Relaxed structures from a DFT study of an N vacancy near the interface of Al2O3 on GaN(0001)

They can include metastable forms and reference structures, such as a clean host or a free molecule. Learned potentials proposed many of the starting structures, and made any amorphous part.

A reaction's end (Al52Ga75H6N74O79, charge +1), relaxed in r2SCAN under constraints:
286
Lattice="11.4785 0 0 -0.4415 11.47 0 -0.3313 -0.3754 23.6772" pbc="T T T"
N 7.854 5.509 0.043
N 0.787 10.106 0.025
N 8.737 2.472 0.11
N 2.514 4.027 0.1
N 10.957 4.804 0.14
N 6.955 8.563 0.148
N 6.533 0.184 0.225
N 0.33 1.705 0.183
N 4.734 6.28 0.188
N 3.896 9.37 0.196
N 1.674 7.079 0.257
N 10.033 7.843 0.284
N 9.148 10.901 0.275
Ga 5.154 1.496 0.663
Ga 2.152 2.207 0.694
Ga 7.348 3.749 0.666
Ga 2.537 10.641 0.728
Ga 8.295 0.744 0.837
Ga 10.471 3.023 0.763
Ga 4.306 4.478 0.755
Ga 1.222 5.275 0.829
Ga 9.568 6.016 0.796
Ga 6.55 6.762 0.767
Ga 3.46 7.585 0.835
Ga 0.33 8.376 0.81
Ga 5.665 9.839 0.814
Ga 10.958 11.354 0.778
Ga 8.676 9.097 0.871
N 5.183 1.454 2.66
N 2.106 2.215 2.67
N 10.501 2.99 2.722
N 7.392 3.738 2.674
N 4.3 4.5 2.728
N 6.524 6.797 2.733
N 0.321 8.376 2.738
N 2.538 10.638 2.698
N 10.943 11.4 2.724
N 8.285 0.704 2.767
N 1.231 5.32 2.8
N 9.608 6.024 2.752
N 3.405 7.577 2.792
N 8.709 9.106 2.796
N 5.647 9.868 2.756
Ga 3.433 0.947 3.326
Ga 0.347 1.71 3.35
Ga 5.639 3.222 3.325
Ga 2.538 3.988 3.347
Ga 7.837 5.504 3.349
Ga 4.753 6.286 3.338
Ga 3.868 9.377 3.342
Ga 6.508 0.199 3.351
Ga 8.723 2.494 3.354
Ga 10.941 4.765 3.372
Ga 10.039 7.818 3.363
Ga 6.951 8.579 3.394
Ga 0.786 10.146 3.372
Ga 9.175 10.895 3.381
Ga 1.613 7.139 3.504
N 6.531 0.195 5.305
N 3.447 0.909 5.291
N 0.345 1.684 5.317
N 8.729 2.461 5.316
N 5.649 3.221 5.293
N 2.554 3.905 5.315
N 10.926 4.722 5.341
N 7.87 5.503 5.308
N 4.792 6.279 5.304
N 10.062 7.8 5.317
N 6.975 8.586 5.344
N 3.902 9.394 5.306
N 0.791 10.126 5.319
N 9.186 10.878 5.334
H 2.163 6.499 5.831
Ga 0.394 8.294 5.848
Ga 5.196 1.443 5.95
Ga 4.33 4.474 5.934
Ga 6.585 6.785 5.949
Ga 8.295 0.675 5.959
Ga 2.119 2.115 5.976
Ga 10.472 2.907 5.987
Ga 7.41 3.731 5.956
Ga 9.62 6.028 5.972
Ga 3.714 7.671 6.021
Ga 8.762 9.091 5.967
Ga 5.686 9.904 5.961
Ga 2.544 10.622 5.972
Ga 10.944 11.371 5.989
Ga 1.139 4.875 6.13
H 2.632 6.032 6.298
N -0.066 -0.117 7.941
N 8.3 0.655 7.91
N 5.18 1.439 7.895
N 2.101 2.176 7.936
N 10.52 2.929 7.944
N 7.421 3.728 7.904
N 4.312 4.5 7.874
N 9.614 6.003 7.916
N 6.549 6.803 7.89
N 3.45 7.577 7.906
N 0.378 8.274 7.853
N 8.779 9.075 7.914
N 5.645 9.873 7.903
N 2.543 10.614 7.915
N 1.199 5.201 8.01
Ga 5.645 3.218 8.513
Ga 4.792 6.276 8.51
Ga 6.993 8.607 8.52
Ga 6.522 0.196 8.564
Ga 3.432 0.913 8.594
Ga 0.353 1.643 8.641
Ga 8.735 2.431 8.555
Ga 2.597 3.932 8.589
Ga 10.867 4.718 8.63
Ga 7.848 5.516 8.568
Ga 1.677 7.04 8.568
Ga 10.09 7.774 8.559
Ga 3.879 9.38 8.565
Ga 0.799 10.051 8.585
Ga 9.202 10.864 8.578
N 5.638 3.244 10.433
N 4.787 6.308 10.418
N 6.996 8.655 10.445
N 6.495 0.239 10.505
N 3.406 0.91 10.541
N 8.746 2.437 10.486
N 2.611 3.956 10.526
N 7.82 5.524 10.523
N 1.706 7.01 10.537
N 10.085 7.739 10.517
N 3.863 9.365 10.487
N 9.224 10.873 10.518
N 0.353 1.619 10.63
N 10.874 4.726 10.579
N 0.808 9.996 10.553
Ga 1.229 5.2 11.014
Ga 7.4 3.708 11.058
Ga 4.389 4.543 11.089
Ga 6.519 6.861 11.081
Ga 3.495 7.576 11.091
Ga 8.786 9.095 11.085
Ga 5.645 9.914 11.075
Ga 8.288 0.651 11.187
Ga 5.154 1.509 11.176
Ga 2.129 2.19 11.224
Ga 10.478 2.904 11.166
Ga 0.346 8.222 11.25
Ga 2.539 10.597 11.211
Ga 9.538 6.017 11.287
Ga -0.503 11.249 11.293
H 8.325 0.585 12.718
O 1.114 5.027 12.841
O 6.584 7.39 12.836
O 4.792 1.936 12.942
O 7.321 3.361 12.876
O 4.786 4.781 12.92
O 3.88 7.505 12.888
O 9.084 8.952 12.91
O 5.331 10.003 12.881
O 1.835 2.448 13.051
O 10.399 2.998 13.091
O 9.034 6.131 13.133
O 0.234 7.844 13.148
O -0.24 10.699 13.084
O 2.554 10.831 13.085
Al 8.142 7.676 13.669
Al 5.608 3.305 13.752
Al 0.512 3.593 13.803
Al 5.294 8.391 13.815
Al 8.727 2.905 13.898
Al 4.034 6.067 13.923
Al 0.847 6.379 13.944
Al 4.16 10.909 13.946
Al 10.572 9.197 14.072
Al 1.133 11.133 14.306
Al 2.846 2.396 14.532
O 8.657 1.33 14.751
O -0.282 5.231 14.828
O 2.435 6.198 14.764
Al 9.345 5.74 14.918
O 6.967 8.63 14.851
O 5.544 0.477 15.012
O 4.122 3.597 14.991
O 4.247 9.43 14.974
O 5.085 6.867 15.062
O 9.653 7.629 15.096
O 3.058 0.733 15.206
O 0.424 0.779 15.179
O 6.659 2.982 15.226
O 8.98 4.023 15.189
O 0.709 9.615 15.224
O 9.441 10.248 15.208
Al 10.148 0.503 15.372
O 1.366 3.143 15.364
Al 7.031 1.177 15.596
O 7.531 5.951 15.646
Al 7.959 9.65 15.943
Al 6.504 7.327 16.129
Al 7.461 4.231 16.289
Al 4.508 0.847 16.502
Al 2.425 6.503 16.511
Al 0.626 1.982 16.64
Al -0.155 5.08 16.638
O 7.26 11.103 16.566
Al 4.339 3.97 16.722
Al 4.071 9.171 16.666
O 10.328 1.453 16.841
O 2.592 8.226 16.849
O 0.743 6.525 16.884
Al 0.974 9.095 16.888
O 9.731 5.835 16.959
Al 9.62 7.619 17.021
O 7.969 8.278 17.08
O 6.149 1.451 17.209
O 3.81 2.373 17.272
O 5.917 4.535 17.36
O 3.221 5.217 17.413
O 5.329 8.066 17.35
O 10.762 8.915 17.433
O -0.005 3.568 17.51
O 3.977 10.765 17.465
O 8.501 3.832 17.775
Al 9.558 2.471 18.027
Al 7.145 0.379 18.085
O 1.517 1.404 18.121
O 1.551 9.863 18.471
Al 9.054 5.371 18.699
O 8.491 1.203 18.762
Al 3.278 2.326 18.956
O 9.69 7.233 19.004
Al 5.064 7.686 19.063
Al 10.262 9.317 19.114
Al 1.526 -0.015 19.206
Al 5.882 4.647 19.187
O 5.902 10.809 19.259
O -0.637 11.034 19.306
Al 0.303 3.486 19.391
O 2.126 3.688 19.355
Al 2.922 5.329 19.378
O 4.64 6.02 19.418
O 3.742 8.824 19.43
O 8.674 10.134 19.36
Al 4.088 10.665 19.365
O 10.562 2.21 19.505
O 10.701 4.973 19.452
O 1.667 6.652 19.456
O 3.393 0.617 19.61
Al 1.939 8.456 19.649
Al 9.858 0.516 19.681
O 4.794 3.285 19.667
O 7.523 5.213 19.707
Al -0.201 6.679 19.819
O 6.489 8.102 19.94
Al 7.104 9.696 19.866
O 0.107 8.516 20.078
O 1.573 -0.269 21.135
O 6.723 2.108 21.35
O 0.529 3.636 21.322
O 3.033 5.151 21.313
O 3.972 10.631 21.334
O 9.316 0.643 21.414
Al 5.226 2.957 21.545
O 5.791 4.786 21.546
O 2.03 8.657 21.473
O 3.395 2.304 21.567
O 8.96 3.873 21.591
Al 7.591 5.14 21.643
O 10.781 6.331 21.563
O 7.23 9.767 21.637
Al 3.159 0.472 21.668
O 8.011 6.927 21.725
O 10.017 9.272 21.738
O 4.82 7.65 21.751
Al 0.466 9.602 21.753
Al 8.342 2.148 21.894
Al 2.225 3.66 21.878
Al 10.605 4.535 21.927
Al 6.621 8.076 21.882
Al 4.465 5.908 21.996
Al 3.655 9.011 22.012
Al 9.618 7.536 22.134
Al 8.755 10.488 22.132
H -0.022 1.314 22.838
H 6.235 -0.221 22.881
H 1.35 6.715 22.913
N 3.085 0.526 23.65
N 5.252 2.879 23.657

A reaction's end (Al52Ga75H6N74O79, charge +1), relaxed in r2SCAN:
286
Lattice="11.4785 0 0 -0.4415 11.47 0 -0.3313 -0.3754 23.6772" pbc="T T T"
N 7.852 5.507 0.041
N 0.781 10.125 0.005
N 8.736 2.471 0.111
N 2.518 4.021 0.088
N 10.949 4.804 0.123
N 6.944 8.565 0.148
N 6.529 0.181 0.232
N 0.328 1.713 0.185
N 4.737 6.275 0.175
N 3.891 9.373 0.189
N 1.668 7.083 0.25
N 10.012 7.845 0.262
N 9.142 10.904 0.275
Ga 5.152 1.494 0.667
Ga 2.153 2.205 0.696
Ga 7.348 3.748 0.669
Ga 2.533 10.641 0.728
Ga 8.29 0.747 0.842
Ga 10.467 3.029 0.766
Ga 4.309 4.475 0.75
Ga 1.216 5.256 0.79
Ga 9.566 6.018 0.789
Ga 6.549 6.76 0.766
Ga 3.474 7.585 0.804
Ga 0.302 8.399 0.752
Ga 5.655 9.838 0.823
Ga 10.95 11.365 0.776
Ga 8.664 9.102 0.866
N 5.181 1.448 2.662
N 2.11 2.216 2.671
N 10.505 3.003 2.726
N 7.396 3.739 2.674
N 4.308 4.493 2.718
N 9.614 6.03 2.748
N 6.523 6.794 2.73
N 0.287 8.406 2.672
N 2.531 10.628 2.702
N 10.935 11.411 2.723
N 8.278 0.708 2.774
N 1.234 5.302 2.767
N 3.412 7.563 2.773
N 8.695 9.114 2.793
N 5.626 9.859 2.767
Ga 1.597 7.134 3.228
Ga 3.431 0.942 3.335
Ga 5.646 3.215 3.33
Ga 6.501 0.19 3.361
Ga 0.35 1.721 3.352
Ga 8.728 2.498 3.364
Ga 2.557 3.982 3.36
Ga 10.946 4.774 3.391
Ga 7.842 5.505 3.353
Ga 4.763 6.268 3.353
Ga 10.025 7.829 3.352
Ga 6.94 8.576 3.397
Ga 3.852 9.36 3.372
Ga 0.774 10.155 3.365
Ga 9.168 10.902 3.383
H 1.198 7.549 4.842
N 6.518 0.161 5.314
N 3.445 0.892 5.298
N 0.355 1.709 5.315
N 8.763 2.474 5.324
N 5.671 3.2 5.294
N 2.589 3.903 5.317
N 7.894 5.501 5.308
N 4.831 6.243 5.306
N 10.019 7.821 5.312
N 6.954 8.579 5.343
N 3.833 9.284 5.333
N 0.769 10.16 5.318
N 9.181 10.887 5.335
N 11.017 4.787 5.356
Ga 4.351 4.461 5.937
H 2.264 6.443 5.905
Ga 0.227 8.442 5.947
Ga 11.371 -0.049 5.993
Ga 8.289 0.683 5.96
Ga 5.198 1.43 5.953
Ga 2.128 2.138 5.981
Ga 10.522 2.97 5.988
Ga 7.427 3.729 5.957
Ga 9.642 6.027 5.974
Ga 6.59 6.774 5.955
Ga 8.715 9.11 5.971
Ga 5.631 9.858 5.965
Ga 2.544 10.601 5.981
Ga 1.295 5.079 6.102
Ga 3.606 7.506 6.05
N -0.062 -0.11 7.944
N 8.304 0.658 7.909
N 5.186 1.435 7.897
N 2.112 2.175 7.94
N 10.533 2.939 7.944
N 7.432 3.728 7.904
N 4.329 4.494 7.878
N 9.629 6.006 7.918
N 6.564 6.798 7.896
N 0.381 8.28 7.871
N 8.781 9.079 7.917
N 5.644 9.867 7.906
N 2.547 10.608 7.923
N 1.23 5.21 8.026
N 3.469 7.562 7.955
Ga 8.75 2.436 8.549
Ga 5.656 3.215 8.514
Ga 4.808 6.266 8.526
Ga 6.993 8.603 8.524
Ga 6.527 0.191 8.561
Ga 3.439 0.911 8.596
Ga 0.363 1.654 8.644
Ga 2.608 3.935 8.589
Ga 10.902 4.725 8.616
Ga 7.863 5.513 8.569
Ga 1.702 7.028 8.578
Ga 10.081 7.772 8.579
Ga 3.884 9.364 8.57
Ga 0.807 10.068 8.607
Ga 9.204 10.87 8.581
N 5.649 3.241 10.434
N 4.801 6.302 10.433
N 7.004 8.653 10.449
N 6.503 0.235 10.503
N 3.413 0.91 10.545
N 8.755 2.438 10.483
N 2.622 3.955 10.533
N 7.832 5.522 10.524
N 10.09 7.743 10.526
N 3.868 9.366 10.497
N 9.23 10.875 10.52
N 0.361 1.624 10.633
N 10.886 4.73 10.575
N 1.71 7.017 10.552
N 0.813 10.001 10.565
Ga 1.24 5.202 11.014
Ga 7.409 3.706 11.058
Ga 4.398 4.538 11.094
Ga 6.53 6.856 11.087
Ga 3.504 7.574 11.095
Ga 8.79 9.099 11.09
Ga 5.652 9.912 11.074
Ga 8.294 0.655 11.185
Ga 5.165 1.507 11.174
Ga 2.139 2.193 11.23
Ga 10.486 2.911 11.16
Ga 2.548 10.6 11.218
Ga 9.549 6.013 11.287
Ga 0.354 8.225 11.259
Ga -0.499 11.257 11.297
H 8.329 0.59 12.716
O 1.115 5.029 12.843
O 6.595 7.386 12.841
O 4.807 1.932 12.939
O 7.327 3.362 12.877
O 4.79 4.777 12.926
O 3.887 7.5 12.894
O 9.09 8.958 12.916
O 5.348 9.993 12.883
O 1.836 2.45 13.06
O 10.399 3 13.088
O 9.042 6.132 13.134
O -0.235 10.706 13.088
O 2.564 10.837 13.095
O 0.237 7.852 13.159
Al 5.609 3.303 13.749
Al 8.152 7.677 13.672
Al 0.508 3.596 13.801
Al 5.302 8.379 13.815
Al 8.731 2.903 13.895
Al 4.034 6.061 13.928
Al 0.847 6.38 13.944
Al 4.176 10.893 13.938
Al 10.578 9.206 14.073
Al 1.137 11.148 14.311
Al 2.831 2.408 14.55
O 8.65 1.33 14.751
O -0.286 5.235 14.826
O 2.433 6.199 14.769
Al 9.343 5.737 14.916
O 6.97 8.625 14.856
O 5.53 0.474 15.014
O 4.115 3.601 14.995
O 4.252 9.42 14.973
O 5.089 6.859 15.066
O 9.652 7.626 15.1
O 3.035 0.75 15.227
O 0.412 0.79 15.174
O 6.653 2.982 15.229
O 8.982 4.018 15.191
O 0.711 9.631 15.23
O 9.441 10.247 15.213
Al 10.14 0.503 15.372
O 1.35 3.156 15.373
Al 7.021 1.176 15.594
O 7.534 5.947 15.65
Al 7.958 9.648 15.947
Al 6.505 7.322 16.131
Al 7.461 4.228 16.29
Al 4.495 0.846 16.501
Al 2.419 6.5 16.515
Al 0.615 1.977 16.64
Al -0.159 5.066 16.632
O 7.253 11.102 16.564
Al 4.34 3.972 16.724
Al 4.068 9.165 16.663
O 10.32 1.441 16.847
O 0.743 6.501 16.902
O 2.583 8.225 16.852
Al 0.975 9.112 16.891
O 9.731 5.831 16.965
Al 9.621 7.615 17.018
O 7.971 8.276 17.085
O 6.14 1.448 17.208
O 3.807 2.377 17.276
O 5.917 4.537 17.363
O 3.225 5.22 17.42
O 5.326 8.062 17.351
O 10.765 8.909 17.434
O -0.026 3.558 17.517
O 3.97 10.76 17.461
O 8.496 3.829 17.777
Al 9.557 2.47 18.029
Al 7.14 0.38 18.083
O 1.506 1.406 18.121
O 1.552 9.87 18.474
Al 9.053 5.368 18.699
O 8.485 1.203 18.763
Al 3.284 2.33 18.96
O 9.69 7.231 19.009
Al 5.061 7.686 19.062
Al 10.256 9.313 19.113
Al 1.521 -0.009 19.206
Al 5.882 4.646 19.187
O 5.896 10.81 19.255
O -0.641 11.029 19.308
Al 0.3 3.477 19.392
O 2.123 3.686 19.357
Al 2.919 5.329 19.375
O 4.639 6.02 19.428
O 3.739 8.824 19.431
O 8.667 10.133 19.355
Al 4.083 10.665 19.358
O 10.556 2.205 19.51
O 10.695 4.966 19.466
O 1.666 6.653 19.461
O 3.392 0.619 19.604
Al 1.936 8.457 19.647
Al 9.852 0.512 19.679
O 4.796 3.284 19.668
O 7.522 5.213 19.706
Al -0.2 6.677 19.815
O 6.483 8.105 19.94
Al 7.098 9.698 19.864
O 0.106 8.518 20.076
O 1.571 -0.259 21.129
O 6.721 2.098 21.349
O 0.526 3.629 21.321
O 3.029 5.15 21.309
O 3.97 10.634 21.331
O 9.312 0.642 21.413
Al 5.227 2.951 21.546
O 5.791 4.779 21.544
O 2.025 8.665 21.47
O 3.398 2.301 21.562
O 8.952 3.87 21.585
Al 7.586 5.137 21.641
O 10.777 6.335 21.559
O 7.224 9.768 21.637
Al 3.159 0.472 21.667
O 7.996 6.925 21.718
O 4.813 7.651 21.749
O 10.008 9.274 21.728
Al 0.46 9.613 21.738
Al 8.339 2.144 21.894
Al 2.225 3.654 21.866
Al 10.598 4.535 21.905
Al 6.612 8.079 21.881
Al 4.465 5.905 21.982
Al 3.651 9.015 22.004
Al 9.603 7.537 22.113
Al 8.748 10.489 22.132
H -0.024 1.325 22.84
H 6.232 -0.228 22.887
H 1.352 6.715 22.906
N 3.084 0.524 23.65
N 5.253 2.875 23.656

A reaction's end (Al52Ga75H6N74O79, charge +1), relaxed in r2SCAN:
286
Lattice="11.4785 0 0 -0.4415 11.47 0 -0.3313 -0.3754 23.6772" pbc="T T T"
N 2.544 3.993 0.045
N 7.867 5.5 0.042
N 0.798 10.114 0.012
N 8.742 2.458 0.108
N 10.944 4.784 0.091
N 6.544 0.175 0.231
N 0.341 1.695 0.185
N 4.763 6.26 0.152
N 6.963 8.556 0.153
N 3.913 9.378 0.171
N 1.689 7.067 0.251
N 10.035 7.838 0.277
N 9.157 10.893 0.284
Ga 5.167 1.487 0.667
Ga 2.167 2.192 0.686
Ga 7.36 3.74 0.67
Ga 4.321 4.465 0.734
Ga 1.224 5.205 0.716
Ga 2.551 10.635 0.728
Ga 8.302 0.736 0.849
Ga 10.474 3.011 0.754
Ga 9.582 6.006 0.791
Ga 6.565 6.75 0.768
Ga 3.522 7.585 0.754
Ga 0.322 8.396 0.759
Ga 5.675 9.835 0.822
Ga 10.965 11.35 0.788
Ga 8.681 9.091 0.879
N 5.192 1.445 2.662
N 2.118 2.202 2.666
N 10.508 2.972 2.715
N 7.406 3.735 2.676
N 4.315 4.492 2.704
N 1.244 5.228 2.671
N 6.532 6.789 2.734
N 3.465 7.571 2.724
N 0.353 8.371 2.706
N 2.547 10.626 2.7
N 10.957 11.38 2.737
N 8.29 0.695 2.779
N 9.629 6.023 2.754
N 8.725 9.098 2.808
N 5.647 9.855 2.763
Ga 1.681 7.046 2.997
Ga 3.442 0.941 3.336
Ga 5.651 3.216 3.328
Ga 2.567 3.968 3.342
Ga 6.51 0.186 3.369
Ga 0.36 1.7 3.354
Ga 8.729 2.487 3.37
Ga 10.95 4.735 3.376
Ga 7.848 5.503 3.361
Ga 4.772 6.263 3.363
Ga 10.057 7.823 3.382
Ga 6.956 8.571 3.406
Ga 3.87 9.369 3.378
Ga 0.806 10.132 3.389
Ga 9.181 10.893 3.398
H 0.151 6.593 4.273
H 0.757 6.777 4.716
N 6.511 0.169 5.319
N 3.429 0.936 5.298
N 0.353 1.692 5.316
N 8.745 2.473 5.327
N 5.649 3.227 5.291
N 2.546 3.986 5.311
N 7.853 5.529 5.316
N 4.72 6.301 5.312
N 6.968 8.586 5.347
N 3.838 9.323 5.324
N 0.791 10.11 5.34
N 9.185 10.884 5.347
N 10.974 4.746 5.358
N 10.092 7.83 5.357
Ga 4.326 4.501 5.932
Ga 11.382 -0.073 6.002
Ga 8.281 0.68 5.967
Ga 5.192 1.448 5.951
Ga 2.108 2.186 5.982
Ga 10.508 2.951 5.995
Ga 7.412 3.743 5.956
Ga 9.616 6.03 5.981
Ga 6.511 6.801 5.955
Ga 3.293 7.525 5.955
Ga 8.737 9.102 5.989
Ga 5.619 9.851 5.964
Ga 2.556 10.631 5.981
Ga 1.251 5.179 6.091
Ga 0.326 8.403 6.088
N 8.292 0.666 7.916
N 5.175 1.45 7.895
N 2.097 2.199 7.939
N 10.519 2.948 7.95
N 7.417 3.739 7.902
N 4.312 4.508 7.872
N 9.608 6.021 7.925
N 6.535 6.812 7.895
N 3.412 7.568 7.912
N 8.762 9.09 7.933
N 5.625 9.877 7.906
N 2.53 10.629 7.926
N -0.074 -0.096 7.954
N 1.217 5.251 8.013
N 0.344 8.318 7.995
Ga 5.639 3.232 8.51
Ga 4.764 6.3 8.494
Ga 6.971 8.615 8.524
Ga 3.86 9.36 8.547
Ga 6.509 0.199 8.559
Ga 3.428 0.93 8.593
Ga 0.35 1.669 8.646
Ga 8.733 2.447 8.552
Ga 2.591 3.961 8.578
Ga 10.885 4.741 8.611
Ga 7.836 5.527 8.565
Ga 1.683 7.057 8.62
Ga 10.047 7.784 8.617
Ga 9.191 10.88 8.592
Ga 0.796 10.104 8.65
N 5.633 3.255 10.432
N 4.779 6.321 10.414
N 6.486 0.249 10.503
N 3.4 0.925 10.543
N 8.74 2.45 10.485
N 2.604 3.972 10.524
N 7.814 5.534 10.524
N 6.988 8.666 10.452
N 3.85 9.374 10.485
N 9.218 10.887 10.534
N 0.347 1.636 10.635
N 10.873 4.742 10.572
N 1.695 7.028 10.585
N 10.067 7.753 10.558
N 0.802 10.023 10.598
Ga 1.224 5.212 11.023
Ga 7.393 3.719 11.057
Ga 4.384 4.558 11.081
Ga 6.51 6.869 11.079
Ga 3.493 7.588 11.101
Ga 8.768 9.113 11.109
Ga 5.632 9.923 11.066
Ga 8.275 0.668 11.187
Ga 5.149 1.522 11.175
Ga 2.126 2.208 11.222
Ga 10.472 2.923 11.158
Ga 2.542 10.613 11.223
Ga 9.53 6.019 11.293
Ga 0.336 8.24 11.276
Ga -0.514 11.275 11.318
H 8.304 0.608 12.719
O 1.104 5.032 12.848
O 6.59 7.389 12.84
O 4.789 1.946 12.944
O 7.319 3.372 12.878
O 4.782 4.786 12.917
O 3.887 7.509 12.897
O 9.077 8.969 12.933
O 5.34 9.998 12.879
O 1.831 2.454 13.054
O 10.393 3.005 13.088
O 9.034 6.133 13.142
O -0.248 10.717 13.107
O 2.561 10.842 13.101
O 0.226 7.859 13.174
Al 5.605 3.314 13.747
Al 8.145 7.677 13.675
Al 0.505 3.595 13.801
Al 5.302 8.384 13.813
Al 8.725 2.906 13.894
Al 4.033 6.066 13.926
Al 0.841 6.384 13.949
Al 4.174 10.895 13.94
Al 10.572 9.21 14.085
Al 1.136 11.15 14.32
Al 2.84 2.41 14.535
O 8.651 1.332 14.753
O -0.289 5.238 14.832
O 2.432 6.201 14.766
Al 9.342 5.738 14.92
O 6.968 8.625 14.86
O 5.531 0.478 15.011
O 4.116 3.611 14.993
O 4.255 9.423 14.974
O 5.087 6.858 15.07
O 9.649 7.627 15.108
O 0.418 0.792 15.188
O 3.039 0.755 15.228
O 6.65 2.983 15.227
O 8.978 4.02 15.192
O 0.714 9.63 15.238
O 9.444 10.252 15.23
Al 10.144 0.51 15.378
O 1.357 3.157 15.366
Al 7.021 1.178 15.592
O 7.536 5.949 15.657
Al 7.959 9.646 15.951
Al 6.504 7.322 16.133
Al 7.46 4.228 16.29
Al 4.496 0.848 16.499
Al 2.427 6.503 16.511
Al 0.623 1.99 16.642
Al -0.149 5.079 16.634
O 7.249 11.1 16.562
Al 4.34 3.973 16.723
Al 4.076 9.166 16.662
O 10.321 1.467 16.843
O 0.747 6.523 16.891
O 2.596 8.225 16.855
Al 0.978 9.096 16.892
O 9.737 5.829 16.974
Al 9.621 7.615 17.023
O 7.971 8.277 17.092
O 6.142 1.45 17.208
O 3.809 2.379 17.277
O 5.918 4.538 17.363
O 3.224 5.221 17.423
O 5.33 8.061 17.354
O 10.768 8.906 17.439
O 0.011 3.579 17.521
O 3.978 10.76 17.459
O 8.496 3.828 17.78
Al 9.537 2.46 18.037
Al 7.136 0.373 18.08
O 1.504 1.412 18.129
O 1.557 9.862 18.474
Al 9.059 5.366 18.702
O 8.483 1.188 18.768
Al 3.302 2.325 18.966
O 9.698 7.226 19.015
Al 5.073 7.683 19.066
Al 10.267 9.311 19.116
Al 1.531 -0.013 19.202
Al 5.893 4.642 19.187
O 5.903 10.798 19.253
O -0.631 11.027 19.309
Al 0.31 3.464 19.382
O 2.141 3.679 19.374
Al 2.925 5.33 19.37
O 4.649 6.017 19.433
O 3.748 8.817 19.437
O 8.68 10.128 19.364
Al 4.091 10.66 19.353
O 10.553 2.203 19.503
O 10.695 4.955 19.487
O 1.668 6.648 19.457
O 3.396 0.609 19.594
Al 1.942 8.453 19.646
Al 9.859 0.504 19.681
O 4.815 3.274 19.664
O 7.529 5.218 19.704
Al -0.196 6.674 19.821
O 6.498 8.099 19.942
Al 7.109 9.694 19.867
O 0.114 8.515 20.081
O 1.583 -0.267 21.131
O 6.727 2.064 21.344
O 0.533 3.609 21.311
O 3.04 5.148 21.301
O 3.985 10.633 21.322
O 9.327 0.633 21.417
O 3.42 2.284 21.544
Al 5.245 2.933 21.54
O 5.809 4.762 21.534
O 2.038 8.656 21.471
O 8.947 3.854 21.572
Al 7.598 5.131 21.64
O 10.791 6.33 21.566
O 7.236 9.763 21.641
Al 3.172 0.462 21.664
O 8.014 6.919 21.726
O 4.831 7.644 21.747
O 10.022 9.267 21.74
Al 0.473 9.605 21.74
Al 2.242 3.636 21.825
Al 8.343 2.129 21.892
Al 10.596 4.52 21.87
Al 6.629 8.073 21.885
Al 4.486 5.894 21.959
Al 3.67 9.012 21.986
Al 9.619 7.531 22.124
Al 8.761 10.482 22.139
H -0.013 1.298 22.841
H 6.25 -0.23 22.887
H 1.361 6.725 22.905
N 3.101 0.514 23.645
N 5.27 2.865 23.65
